Relaxed structures from a DFT study of TiI2 adsorbed on Si-terminated TiSi(210) (axes b < c < a)

They can include metastable forms and reference structures, such as a clean host or a free molecule. Learned potentials proposed many of the starting structures, and made any amorphous part.

A slab (I2Si32Ti33), relaxed in rev-vdW-DF2 with the first 36 atoms held:
67
Lattice="10.9641 0 0 -4.5495 8.8918 0 0 0 25" pbc="T T F"
Si -0.157 1.901 6
Si 4.657 3.206 6
Si -2.432 6.347 6
Si 2.382 7.652 6
Ti 2.087 3.151 6.142
Ti 6.984 4.295 6.142
Ti -0.188 7.597 6.142
Ti 4.709 8.741 6.142
Ti 1.447 0.019 6.636
Ti 6.344 1.162 6.636
Ti -0.828 4.465 6.636
Ti 4.069 5.608 6.636
Si 3.774 1.107 6.778
Si 8.588 2.413 6.778
Si 1.499 5.553 6.778
Si 6.313 6.859 6.778
Si 8.401 0.67 8.426
Si 2.251 1.975 8.426
Si 6.126 5.116 8.426
Si -0.024 6.421 8.426
Ti -0.319 1.92 8.568
Ti 4.578 3.064 8.568
Ti -2.594 6.366 8.568
Ti 2.303 7.51 8.568
Ti 7.73 3.234 9.062
Ti 1.663 4.377 9.062
Ti 5.455 7.68 9.062
Ti -0.612 8.823 9.062
Si 6.182 1.181 9.204
Si -0.907 4.322 9.204
Si 3.907 5.627 9.204
Si -3.182 8.768 9.204
Si -0.155 0.744 10.852
Si 3.72 3.885 10.852
Si -2.43 5.19 10.852
Si 1.445 8.331 10.852
Ti 8.238 0.665 11.029
Ti 2.17 1.825 11.037
Ti 5.956 5.164 11.01
Ti -0.105 6.269 11.034
Ti 5.319 1.989 11.508
Ti -0.731 3.14 11.506
Ti 3.049 6.454 11.496
Ti -3.027 7.592 11.507
Si 7.655 3.094 11.604
Si 1.52 4.356 11.615
Si -0.763 8.793 11.624
Si 5.353 7.578 11.685
Si 6.121 3.928 13.237
Ti -0.202 0.651 13.36
Ti 3.569 3.944 13.371
Ti -2.545 5.059 13.386
Ti 1.302 8.381 13.357
Si 1.315 2.735 13.514
Si -0.983 7.167 13.513
Si 3.905 8.389 13.543
Ti 2.918 0.813 13.768
Ti 0.657 5.276 13.758
Ti 7.845 1.955 13.865
Ti 5.598 6.302 13.915
Si 2.911 6.324 14.146
Si 5.207 1.895 14.24
Si -0.916 3.217 14.164
Si -3.21 7.652 14.174
Ti 6.483 3.748 15.639
I 7.942 1.851 16.811
I 5.461 5.936 16.793

A slab (I2Si32Ti33), relaxed in rev-vdW-DF2 with the first 36 atoms held:
67
Lattice="10.9641 0 0 -4.5495 8.8918 0 0 0 25" pbc="T T F"
Si -0.157 1.901 6
Si 4.657 3.206 6
Si -2.432 6.347 6
Si 2.382 7.652 6
Ti 2.087 3.151 6.142
Ti 6.984 4.295 6.142
Ti -0.188 7.597 6.142
Ti 4.709 8.741 6.142
Ti 1.447 0.019 6.636
Ti 6.344 1.162 6.636
Ti -0.828 4.465 6.636
Ti 4.069 5.608 6.636
Si 3.774 1.107 6.778
Si 8.588 2.413 6.778
Si 1.499 5.553 6.778
Si 6.313 6.859 6.778
Si 8.401 0.67 8.426
Si 2.251 1.975 8.426
Si 6.126 5.116 8.426
Si -0.024 6.421 8.426
Ti -0.319 1.92 8.568
Ti 4.578 3.064 8.568
Ti -2.594 6.366 8.568
Ti 2.303 7.51 8.568
Ti 7.73 3.234 9.062
Ti 1.663 4.377 9.062
Ti 5.455 7.68 9.062
Ti -0.612 8.823 9.062
Si 6.182 1.181 9.204
Si -0.907 4.322 9.204
Si 3.907 5.627 9.204
Si -3.182 8.768 9.204
Si -0.155 0.744 10.852
Si 3.72 3.885 10.852
Si -2.43 5.19 10.852
Si 1.445 8.331 10.852
Ti 8.231 0.718 11.01
Ti 2.17 1.824 11.034
Ti 5.963 5.111 11.028
Ti -0.104 6.271 11.037
Ti 5.324 2.008 11.497
Ti -0.752 3.146 11.507
Ti 3.044 6.435 11.508
Ti -3.006 7.586 11.506
Si 1.512 4.347 11.624
Si 5.38 7.54 11.605
Si -0.755 8.801 11.615
Si 7.627 3.132 11.685
Si 3.847 8.374 13.238
Ti -0.271 0.614 13.385
Ti 3.576 3.935 13.357
Ti -2.477 5.097 13.36
Ti 1.295 8.39 13.372
Si 1.292 2.721 13.513
Si 6.179 3.943 13.543
Si -0.96 7.18 13.513
Ti 2.932 0.829 13.758
Ti 0.644 5.259 13.768
Ti 7.872 1.856 13.915
Ti 5.569 6.402 13.866
Si 5.186 1.878 14.146
Si -0.935 3.206 14.174
Si 2.932 6.34 14.239
Si -3.191 7.663 14.164
Ti 4.204 8.192 15.64
I 7.735 1.491 16.793
I 5.671 6.3 16.811

A slab (I2Si32Ti33, net moment 0.9 μB), relaxed in rev-vdW-DF2 with the first 36 atoms held:
67
Lattice="10.9641 0 0 -4.5495 8.8918 0 0 0 25" pbc="T T F"
Si -0.157 1.901 6
Si 4.657 3.206 6
Si -2.432 6.347 6
Si 2.382 7.652 6
Ti 2.087 3.151 6.142
Ti 6.984 4.295 6.142
Ti -0.188 7.597 6.142
Ti 4.709 8.741 6.142
Ti 1.447 0.019 6.636
Ti 6.344 1.162 6.636
Ti -0.828 4.465 6.636
Ti 4.069 5.608 6.636
Si 3.774 1.107 6.778
Si 8.588 2.413 6.778
Si 1.499 5.553 6.778
Si 6.313 6.859 6.778
Si 8.401 0.67 8.426
Si 2.251 1.975 8.426
Si 6.126 5.116 8.426
Si -0.024 6.421 8.426
Ti -0.319 1.92 8.568
Ti 4.578 3.064 8.568
Ti -2.594 6.366 8.568
Ti 2.303 7.51 8.568
Ti 7.73 3.234 9.062
Ti 1.663 4.377 9.062
Ti 5.455 7.68 9.062
Ti -0.612 8.823 9.062
Si 6.182 1.181 9.204
Si -0.907 4.322 9.204
Si 3.907 5.627 9.204
Si -3.182 8.768 9.204
Si -0.155 0.744 10.852
Si 3.72 3.885 10.852
Si -2.43 5.19 10.852
Si 1.445 8.331 10.852
Ti 8.23 0.697 11.022
Ti 2.165 1.825 11.035
Ti 5.963 5.127 11.05
Ti -0.109 6.285 11.057
Ti 5.338 2.008 11.516
Ti -0.729 3.151 11.523
Ti 3.045 6.447 11.498
Ti -3.015 7.592 11.53
Si 1.526 4.368 11.614
Si 5.351 7.558 11.609
Si 7.647 3.121 11.687
Si -0.761 8.82 11.684
Ti -0.214 0.642 13.246
Ti 3.607 3.93 13.348
Ti -2.474 5.091 13.379
Ti 1.331 8.359 13.359
Si 3.904 8.361 13.441
Si 1.325 2.742 13.463
Si 6.201 3.924 13.549
Si -0.96 7.192 13.569
Ti 0.696 5.292 13.772
Ti 5.601 6.368 13.785
Ti 7.925 1.887 13.949
Ti 2.942 0.859 13.951
Si 5.275 1.841 14.183
Si -0.86 3.219 14.238
Si 2.985 6.302 14.192
Si -3.239 7.658 14.22
Ti -0.037 0.968 15.635
I 8.452 1.078 16.758
I 2.405 1.341 16.77

A slab (I2Si32Ti33, net moment 0.9 μB), relaxed in rev-vdW-DF2 with the first 36 atoms held:
67
Lattice="10.9641 0 0 -4.5495 8.8918 0 0 0 25" pbc="T T F"
Si -0.157 1.901 6
Si 4.657 3.206 6
Si -2.432 6.347 6
Si 2.382 7.652 6
Ti 2.087 3.151 6.142
Ti 6.984 4.295 6.142
Ti -0.188 7.597 6.142
Ti 4.709 8.741 6.142
Ti 1.447 0.019 6.636
Ti 6.344 1.162 6.636
Ti -0.828 4.465 6.636
Ti 4.069 5.608 6.636
Si 3.774 1.107 6.778
Si 8.588 2.413 6.778
Si 1.499 5.553 6.778
Si 6.313 6.859 6.778
Si 8.401 0.67 8.426
Si 2.251 1.975 8.426
Si 6.126 5.116 8.426
Si -0.024 6.421 8.426
Ti -0.319 1.92 8.568
Ti 4.578 3.064 8.568
Ti -2.594 6.366 8.568
Ti 2.303 7.51 8.568
Ti 7.73 3.234 9.062
Ti 1.663 4.377 9.062
Ti 5.455 7.68 9.062
Ti -0.612 8.823 9.062
Si 6.182 1.181 9.204
Si -0.907 4.322 9.204
Si 3.907 5.627 9.204
Si -3.182 8.768 9.204
Si -0.155 0.744 10.852
Si 3.72 3.885 10.852
Si -2.43 5.19 10.852
Si 1.445 8.331 10.852
Ti 2.174 1.82 11.023
Ti 5.954 5.133 11.034
Ti 8.24 0.678 11.055
Ti -0.109 6.281 11.052
Ti 5.337 2.009 11.523
Ti -0.744 3.142 11.497
Ti 3.053 6.448 11.532
Ti -3.003 7.597 11.512
Si 7.645 3.126 11.614
Si 1.505 4.362 11.609
Si 5.367 7.561 11.685
Si -0.751 8.819 11.687
Ti 3.604 3.898 13.246
Ti -2.462 5.074 13.349
Ti -0.201 0.638 13.359
Si 1.309 2.721 13.445
Ti 1.341 8.354 13.379
Si 6.206 3.912 13.461
Si -0.944 7.178 13.552
Si 3.929 8.349 13.569
Ti 7.908 1.912 13.77
Ti 0.687 5.263 13.786
Ti 5.625 6.326 13.945
Ti 2.96 0.875 13.951
Si 5.313 1.865 14.236
Si -0.9 3.183 14.192
Si 2.973 6.233 14.222
Si -3.179 7.648 14.18
Ti 3.969 3.844 15.637
I 2.611 1.766 16.759
I 5.7 5.607 16.766

A slab (I2Si32Ti33, net moment 0.8 μB), relaxed in rev-vdW-DF2 with the first 36 atoms held:
67
Lattice="10.9641 0 0 -4.5495 8.8918 0 0 0 25" pbc="T T F"
Si -0.157 1.901 6
Si 4.657 3.206 6
Si -2.432 6.347 6
Si 2.382 7.652 6
Ti 2.087 3.151 6.142
Ti 6.984 4.295 6.142
Ti -0.188 7.597 6.142
Ti 4.709 8.741 6.142
Ti 1.447 0.019 6.636
Ti 6.344 1.162 6.636
Ti -0.828 4.465 6.636
Ti 4.069 5.608 6.636
Si 3.774 1.107 6.778
Si 8.588 2.413 6.778
Si 1.499 5.553 6.778
Si 6.313 6.859 6.778
Si 8.401 0.67 8.426
Si 2.251 1.975 8.426
Si 6.126 5.116 8.426
Si -0.024 6.421 8.426
Ti -0.319 1.92 8.568
Ti 4.578 3.064 8.568
Ti -2.594 6.366 8.568
Ti 2.303 7.51 8.568
Ti 7.73 3.234 9.062
Ti 1.663 4.377 9.062
Ti 5.455 7.68 9.062
Ti -0.612 8.823 9.062
Si 6.182 1.181 9.204
Si -0.907 4.322 9.204
Si 3.907 5.627 9.204
Si -3.182 8.768 9.204
Si -0.155 0.744 10.852
Si 3.72 3.885 10.852
Si -2.43 5.19 10.852
Si 1.445 8.331 10.852
Ti 8.236 0.688 11.048
Ti 2.174 1.823 11.041
Ti 5.954 5.139 11.029
Ti -0.108 6.274 11.035
Ti 5.325 1.994 11.532
Ti -0.749 3.145 11.495
Ti 3.052 6.458 11.5
Ti -3.006 7.586 11.51
Si 7.628 3.132 11.619
Si 1.503 4.37 11.65
Si -0.749 8.794 11.642
Si 5.368 7.566 11.667
Ti 3.599 3.912 13.277
Ti -0.18 0.638 13.357
Ti -2.462 5.066 13.351
Ti 1.329 8.407 13.368
Si 1.324 2.709 13.491
Si 6.196 3.929 13.471
Si -0.918 7.15 13.548
Si 3.943 8.404 13.524
Ti 2.97 0.838 13.799
Ti 7.865 1.921 13.776
Ti 0.72 5.225 13.942
Ti 5.613 6.349 13.932
Si 2.975 6.333 14.117
Si -0.929 3.146 14.156
Si -3.156 7.651 14.171
Si 5.247 1.896 14.258
Ti 3.553 4.438 15.701
I 5.706 5.671 16.746
I 1.102 4.601 16.817
